Crystal record: Li5SbO4 (C2/m)

This crystal was modelled from Li5IrO4 (C2/m; itself a constructed crystal) by replacing Ir by Sb.

How was it computed?
r2SCAN: meta-GGA DFT (VASP), gave the structure
MACE-MPA-0: machine-learned potential, relaxed for itself

Computing times, on virtual CPUs of a shared Intel Xeon server
Method | k-points | One run
r2SCAN (VASP) | 8×8×7 | 3.6 min on 4 CPUs
TPSS (VASP) | 8×8×7 | 8.1 min on 1 CPU
TM (VASP) | 8×8×7 | 42 min on 2 CPUs
HSE06 (VASP) | 4×4×4 | 11 min on 16 CPUs
HSE12s (VASP) | 4×4×4 | 8.2 min on 16 CPUs
MACE-MPA-0 | n/a | under 1 s on 1 CPU
One run is the wall time to compute the 10-atom cell from scratch, at fixed geometry with those k-points, plus any analysis of its bands, orbitals and charges, which differs between methods.

A machine-learned potential finds that this structure, once disturbed, distorts and gains at least 125 meV per atom. The density of states is a broadened average over interpolated bands, and can be 20% or more from the value at the Fermi level itself.

Where are the atoms?
The crystal is monoclinic (C2/m). Its primitive cell in fractional coordinates:
a, b, c = 5.516, 5.516, 4.724 Å; α, β, γ = 94.48°, 94.48°, 128.92°
Li 0 0 0
Li 0.7288 0.2712 0
Li 0.2712 0.7288 0
Li 0.7842 0.2158 0.5
Li 0.2158 0.7842 0.5
O 0.8972 0.5969 0.7509
O 0.1028 0.4031 0.2491
O 0.4031 0.1028 0.2491
O 0.5969 0.8972 0.7509
Sb 0.5 0.5 0.5

What does the calculation predict?
Property | r2SCAN | MACE-MPA-0
Formation energy (eV/atom) | −1.776 | −1.770
Volume per atom (Å³) | 11.00 | 11.42
Bulk modulus (GPa) | n/a | 67
Density of states at E_F (states/eV per atom) | 0.33 | n/a

It has no band gap in r2SCAN.

What is known of its stability?
At 0 K, MACE-MPA-0 finds it unstable, with imaginary vibration at the zone centre (down to 212i cm⁻¹).